Relaxed structures: SmNiRuGe2

Hydrostatic pressure was applied to SmNiRuGe2. The atoms and the lattice relaxed at each pressure.

SmNiRuGe2 (I-4m2), at 1.5 GPa, spin-polarized, relaxed in PBEsol:
{"group": "I-4m2", "cell": {"a": 4.004, "c": 10.479}, "sites": [["Ge", "4e", 0, 0, 0.3741], ["Ni", "2c", 0, 0.5, 0.25], ["Ru", "2d", 0, 0.5, 0.75], ["Sm", "2a", 0, 0, 0]]}

SmNiRuGe2 (I-4m2), at 1.5 GPa, spin-polarized, relaxed in r2SCAN (doubtful: the cells may be in different spin or electronic states, so their differences needn't come from the stated change):
{"group": "I-4m2", "cell": {"a": 4.044, "c": 10.557}, "sites": [["Ge", "4e", 0, 0, 0.3719], ["Ni", "2c", 0, 0.5, 0.25], ["Ru", "2d", 0, 0.5, 0.75], ["Sm", "2a", 0, 0, 0]]}

SmNiRuGe2 (I-4m2), at 1.5 GPa, spin-polarized, relaxed in HSE06:
{"group": "I-4m2", "cell": {"a": 4.056, "c": 10.715}, "sites": [["Ge", "4e", 0, 0, 0.368], ["Ni", "2c", 0, 0.5, 0.25], ["Ru", "2d", 0, 0.5, 0.75], ["Sm", "2a", 0, 0, 0]]}

SmNiRuGe2 (I-4m2), at 3 GPa, spin-polarized, relaxed in PBEsol:
{"group": "I-4m2", "cell": {"a": 3.99, "c": 10.431}, "sites": [["Ge", "4e", 0, 0, 0.3747], ["Ni", "2c", 0, 0.5, 0.25], ["Ru", "2d", 0, 0.5, 0.75], ["Sm", "2a", 0, 0, 0]]}

SmNiRuGe2 (I-4m2), at 3 GPa, spin-polarized, relaxed in r2SCAN:
{"group": "I-4m2", "cell": {"a": 4.03, "c": 10.522}, "sites": [["Ge", "4e", 0, 0, 0.3726], ["Ni", "2c", 0, 0.5, 0.25], ["Ru", "2d", 0, 0.5, 0.75], ["Sm", "2a", 0, 0, 0]]}

SmNiRuGe2 (I-4m2), at 3 GPa, spin-polarized, relaxed in HSE06:
{"group": "I-4m2", "cell": {"a": 4.043, "c": 10.626}, "sites": [["Ge", "4e", 0, 0, 0.369], ["Ni", "2c", 0, 0.5, 0.25], ["Ru", "2d", 0, 0.5, 0.75], ["Sm", "2a", 0, 0, 0]]}

SmNiRuGe2 (I-4m2), at 4.5 GPa, spin-polarized, relaxed in PBEsol:
{"group": "I-4m2", "cell": {"a": 3.976, "c": 10.388}, "sites": [["Ge", "4e", 0, 0, 0.3752], ["Ni", "2c", 0, 0.5, 0.25], ["Ru", "2d", 0, 0.5, 0.75], ["Sm", "2a", 0, 0, 0]]}

SmNiRuGe2 (I-4m2), at 4.5 GPa, spin-polarized, relaxed in r2SCAN (doubtful: the cells may be in different spin or electronic states, so their differences needn't come from the stated change):
{"group": "I-4m2", "cell": {"a": 4.018, "c": 10.442}, "sites": [["Ge", "4e", 0, 0, 0.3733], ["Ni", "2c", 0, 0.5, 0.25], ["Ru", "2d", 0, 0.5, 0.75], ["Sm", "2a", 0, 0, 0]]}

SmNiRuGe2 (I-4m2), at 4.5 GPa, spin-polarized, relaxed in HSE06:
{"group": "I-4m2", "cell": {"a": 4.029, "c": 10.556}, "sites": [["Ge", "4e", 0, 0, 0.3699], ["Ni", "2c", 0, 0.5, 0.25], ["Ru", "2d", 0, 0.5, 0.75], ["Sm", "2a", 0, 0, 0]]}
